Relaxed surfaces of Sn6Pt2Li7Ag9 (P3m1)

Miller indices refer to the conventional cell with roughly a = 4.5 Å, c = 24.5 Å. A slab's termination, or an adsorbate's site, needn't be the most stable one. Unless it was free, the lattice is the bulk crystal's, which may come from another functional.

A (10-10) slab (54 Ag, 42 Li, 12 Pt and 36 Sn atoms), relaxed in RPBE with the first 72 atoms held:
144
Lattice="9.2347 0 0 0 25.341 0 0 0 26.3962" pbc="T T F"
Li 0 15.07 5.955
Li 4.617 15.07 5.955
Li 0 18.4 5.954
Li 4.617 18.4 5.954
Li 0 5.768 6.239
Li 4.617 5.768 6.239
Sn 2.309 16.748 6.961
Sn 6.926 16.748 6.961
Sn 2.309 8.092 7.245
Sn 6.926 8.092 7.245
Ag 2.309 19.579 7.246
Ag 6.926 19.579 7.246
Li 2.309 2.781 7.262
Li 6.926 2.781 7.262
Ag 2.309 11.055 7.294
Ag 6.926 11.055 7.294
Ag 2.309 13.92 7.279
Ag 6.926 13.92 7.279
Ag 2.309 22.458 7.332
Ag 6.926 22.458 7.332
Pt 2.309 5.381 7.537
Pt 6.926 5.381 7.537
Sn 2.309 0.044 7.596
Sn 6.926 0.044 7.596
Ag 0 9.668 8.397
Ag 4.617 9.668 8.397
Sn 0 12.53 8.492
Sn 4.617 12.53 8.492
Sn 0 20.985 8.452
Sn 4.617 20.985 8.452
Ag 0 23.822 8.516
Ag 4.617 23.822 8.516
Sn 0 4.034 8.639
Sn 4.617 4.034 8.639
Ag 0 15.393 8.617
Ag 4.617 15.393 8.617
Ag 0 18.139 8.631
Ag 4.617 18.139 8.631
Pt 0 1.311 8.674
Pt 4.617 1.311 8.674
Ag 0 6.909 8.719
Ag 4.617 6.909 8.719
Li 2.309 1.669 9.949
Li 6.926 1.669 9.949
Li 2.309 5.723 9.949
Li 6.926 5.723 9.949
Li 2.309 10.349 9.949
Li 6.926 10.349 9.949
Li 2.309 14.638 9.949
Li 6.926 14.638 9.949
Li 2.309 19.017 9.949
Li 6.926 19.017 9.949
Li 2.309 23.208 9.949
Li 6.926 23.208 9.949
Sn 0 0.097 11.282
Sn 4.617 0.097 11.282
Li 0 2.787 11.282
Li 4.617 2.787 11.282
Pt 0 5.345 11.282
Pt 4.617 5.345 11.282
Sn 0 8.145 11.282
Sn 4.617 8.145 11.282
Ag 0 11.087 11.282
Ag 4.617 11.087 11.282
Ag 0 13.913 11.282
Ag 4.617 13.913 11.282
Sn 0 16.809 11.282
Sn 4.617 16.809 11.282
Ag 0 19.7 11.282
Ag 4.617 19.7 11.282
Ag 0 22.525 11.282
Ag 4.617 22.525 11.282
Pt 2.326 1.419 12.531
Pt 6.909 1.419 12.531
Sn 2.316 4.127 12.505
Sn 6.918 4.127 12.505
Sn 2.317 12.551 12.488
Sn 6.918 12.551 12.488
Sn 2.307 21.064 12.456
Sn 6.928 21.064 12.456
Ag 2.279 6.926 12.636
Ag 6.956 6.926 12.636
Ag 2.465 9.7 12.665
Ag 6.77 9.7 12.665
Ag 2.145 23.945 12.689
Ag 7.09 23.945 12.689
Ag 2.152 15.388 12.791
Ag 7.083 15.388 12.791
Ag 2.499 18.214 12.777
Ag 6.735 18.214 12.777
Li 4.617 1.743 13.734
Li 0 1.366 13.773
Li 0 5.742 13.82
Li 4.617 5.806 13.813
Li 0 9.775 13.855
Li 0 18.405 13.926
Li 4.617 23.883 13.894
Li 4.617 11.496 14.002
Li 4.617 14.644 13.993
Li 0 13.358 14.115
Li 4.617 20.307 14.094
Li 0 21.709 14.068
Li 2.269 2.681 14.883
Li 6.965 2.681 14.883
Ag 2.095 11.178 15.134
Ag 7.14 11.178 15.134
Ag 2.545 22.421 15.127
Ag 6.689 22.421 15.127
Pt 2.301 5.232 15.244
Pt 6.934 5.232 15.244
Sn 2.31 8.156 15.321
Sn 6.925 8.156 15.321
Sn 2.337 16.798 15.381
Sn 6.898 16.798 15.381
Sn 2.319 25.334 15.356
Sn 6.916 25.334 15.356
Ag 2.147 19.707 15.46
Ag 7.088 19.707 15.46
Ag 2.378 13.893 15.687
Ag 6.857 13.893 15.687
Sn 4.617 4.023 16.134
Ag 0 23.75 16.147
Pt 0 1.35 16.249
Pt 4.617 1.372 16.201
Sn 0 4.006 16.18
Ag 4.617 9.774 16.199
Ag 0 15.351 16.245
Ag 4.617 18.345 16.249
Ag 0 6.84 16.324
Ag 4.617 6.86 16.322
Ag 0 9.699 16.566
Ag 4.617 15.469 16.591
Ag 0 18.173 16.628
Ag 4.617 23.898 16.671
Sn 4.617 12.558 16.899
Sn 0 12.53 17.007
Sn 0 21.016 16.998
Sn 4.617 21.092 16.987
Li 2.328 2.193 17.422
Li 6.907 2.193 17.422
Li 2.382 10.972 17.802
Li 6.853 10.972 17.802
Li 2.211 22.682 17.787
Li 7.023 22.682 17.787
